Relaxed structures: Fd-3m Si(111) on Pmn21 Ag3PS4(010)

4 cells of Si(111) on 1 of Ag3PS4(010), with [1-21] along [001]; the film is strained by −1.6% and −2.5% in the plane and +1.1% along its normal. The learned potential PET-MAD placed the film on the substrate, for up to three pairs of terminations. DFT then relaxed up to 6 Å on each side of the interface, with the rest of the substrate held and the rest of the film rigid, and the same atoms of each slab alone.

The interface (Ag24H4P8S32Si64), relaxed in r2SCAN+rVV10:
132
Lattice="6.4887 0 0 0 7.5571 0 0 0 67.2" pbc="T T F"
S 6.057 2.116 7.446
S 6.057 5.45 7.453
Ag 3.854 1.743 8.425
Ag 3.85 5.804 8.435
P 0.174 3.782 8.489
S 2.227 3.775 8.489
Ag 6.319 0.006 8.908
S 2.489 0 9.498
S 5.776 3.778 10.383
Ag 3.12 3.776 10.883
P 3.419 0 11.343
S 5.467 7.554 11.322
Ag 0.328 2.185 11.995
Ag 0.328 5.371 11.995
S 2.776 1.675 12.352
S 2.776 5.882 12.352
S 6.021 2.103 14.481
S 6.021 5.454 14.481
Ag 3.581 1.687 14.799
Ag 3.581 5.87 14.799
P 0.167 3.778 15.505
S 2.207 3.778 15.523
Ag 6.468 0 15.841
S 2.545 0 16.321
S 5.789 3.778 17.367
Ag 3.223 3.778 17.847
P 3.411 0 18.183
S 5.451 0 18.165
Ag 0.337 2.092 18.889
Ag 0.337 5.465 18.889
S 2.776 1.675 19.207
S 2.776 5.882 19.207
S 6.021 2.103 21.335
S 6.021 5.454 21.335
Ag 3.581 1.687 21.654
Ag 3.581 5.87 21.654
P 0.167 3.778 22.36
S 2.207 3.778 22.378
Ag 6.468 0 22.696
S 2.545 0 23.175
S 5.789 3.778 24.222
Ag 3.223 3.778 24.701
P 3.411 0 25.037
S 5.451 0 25.02
Ag 0.337 2.092 25.744
Ag 0.337 5.465 25.744
S 2.776 1.675 26.062
S 2.776 5.882 26.062
S 6.021 2.103 28.19
S 6.021 5.454 28.19
Ag 3.527 1.729 28.488
Ag 3.54 5.668 28.525
P 0.101 3.776 29.249
S 2.134 3.723 29.503
Ag 0.087 0.009 29.59
S 2.641 7.514 30.039
S 5.543 3.622 31.012
Ag 3.307 4.878 31.594
P 3.44 0.828 31.791
S 5.404 0.015 31.879
Ag 0.126 1.821 32.94
Ag 6.11 5.227 32.85
S 2.29 6.982 33.079
S 1.925 3.463 33.239
Si 5.745 5.345 35.224
Si 5.827 1.617 35.341
Si 2.419 3.496 35.311
Si 2.498 7.23 35.254
Si 3.591 1.599 35.977
Si 3.602 5.356 36.06
Si 0.315 7.217 36.075
Si 0.299 3.535 36.215
Si 3.539 1.576 38.38
Si 3.52 5.36 38.415
Si 0.285 7.265 38.44
Si 0.27 3.475 38.528
Si 4.599 7.249 39.242
Si 1.379 1.58 39.258
Si 4.577 3.469 39.263
Si 1.365 5.38 39.269
Si 1.352 1.586 41.611
Si 4.596 3.475 41.611
Si 1.352 5.364 41.611
Si 4.596 7.254 41.611
Si 5.672 1.586 42.43
Si 2.428 3.475 42.43
Si 5.672 5.364 42.43
Si 2.428 7.254 42.43
Si 5.678 1.586 44.781
Si 2.433 3.475 44.781
Si 5.678 5.364 44.781
Si 2.433 7.254 44.781
Si 3.509 1.586 45.599
Si 0.265 3.475 45.599
Si 3.509 5.364 45.599
Si 0.265 7.254 45.599
Si 3.515 1.586 47.95
Si 0.27 3.475 47.95
Si 3.515 5.364 47.95
Si 0.27 7.254 47.95
Si 1.346 1.586 48.769
Si 4.59 3.475 48.769
Si 1.346 5.364 48.769
Si 4.59 7.254 48.769
Si 1.352 1.586 51.12
Si 4.596 3.475 51.12
Si 1.352 5.364 51.12
Si 4.596 7.254 51.12
Si 5.672 1.586 51.938
Si 2.428 3.475 51.938
Si 5.672 5.364 51.938
Si 2.428 7.254 51.938
Si 5.664 1.59 54.283
Si 2.42 3.479 54.283
Si 5.664 5.368 54.283
Si 2.42 7.258 54.283
Si 3.494 1.59 55.098
Si 0.25 3.48 55.098
Si 3.494 5.369 55.098
Si 0.25 7.258 55.098
Si 3.493 1.594 57.443
Si 0.249 3.483 57.443
Si 3.493 5.373 57.443
Si 0.249 7.262 57.443
Si 1.324 1.595 58.232
Si 4.568 3.484 58.232
Si 1.324 5.373 58.232
Si 4.568 7.263 58.232
H 1.318 1.596 59.725
H 4.562 3.485 59.725
H 1.318 5.375 59.725
H 4.562 7.264 59.725

The strained slab of Fd-3m Si(111) alone (H4Si64), relaxed in r2SCAN+rVV10:
68
Lattice="6.4887 0 0 0 7.5571 0 0 0 38.4" pbc="T T F"
Si 5.705 1.586 6.632
Si 5.764 5.365 7.471
Si 2.441 3.424 7.597
Si 2.44 7.306 7.582
Si 3.737 1.585 7.879
Si 0.192 3.304 7.903
Si 0.193 7.425 7.903
Si 3.549 5.366 7.982
Si 3.525 1.588 10.272
Si 0.283 3.47 10.277
Si 0.283 7.26 10.277
Si 3.544 5.366 10.361
Si 1.365 1.587 11.107
Si 4.613 3.46 11.128
Si 1.349 5.365 11.099
Si 4.613 7.271 11.128
Si 1.358 1.585 13.471
Si 4.602 3.475 13.471
Si 1.358 5.364 13.471
Si 4.602 7.253 13.471
Si 5.678 1.585 14.289
Si 2.434 3.475 14.289
Si 5.678 5.364 14.289
Si 2.434 7.253 14.289
Si 5.684 1.585 16.64
Si 2.439 3.475 16.64
Si 5.684 5.364 16.64
Si 2.439 7.253 16.64
Si 3.515 1.585 17.459
Si 0.271 3.475 17.459
Si 3.515 5.364 17.459
Si 0.271 7.253 17.459
Si 3.521 1.585 19.81
Si 0.277 3.475 19.81
Si 3.521 5.364 19.81
Si 0.277 7.253 19.81
Si 1.352 1.585 20.628
Si 4.597 3.475 20.628
Si 1.352 5.364 20.628
Si 4.597 7.253 20.628
Si 1.358 1.585 22.979
Si 4.602 3.475 22.979
Si 1.358 5.364 22.979
Si 4.602 7.253 22.979
Si 5.678 1.585 23.798
Si 2.434 3.475 23.798
Si 5.678 5.364 23.798
Si 2.434 7.253 23.798
Si 5.67 1.59 26.142
Si 2.426 3.479 26.142
Si 5.67 5.368 26.142
Si 2.426 7.257 26.142
Si 3.5 1.59 26.957
Si 0.256 3.479 26.957
Si 3.5 5.368 26.957
Si 0.256 7.258 26.957
Si 3.5 1.594 29.302
Si 0.255 3.483 29.302
Si 3.5 5.372 29.302
Si 0.255 7.262 29.302
Si 1.33 1.594 30.091
Si 4.574 3.484 30.091
Si 1.33 5.373 30.091
Si 4.574 7.262 30.091
H 1.324 1.596 31.585
H 4.569 3.485 31.585
H 1.324 5.374 31.585
H 4.569 7.264 31.585
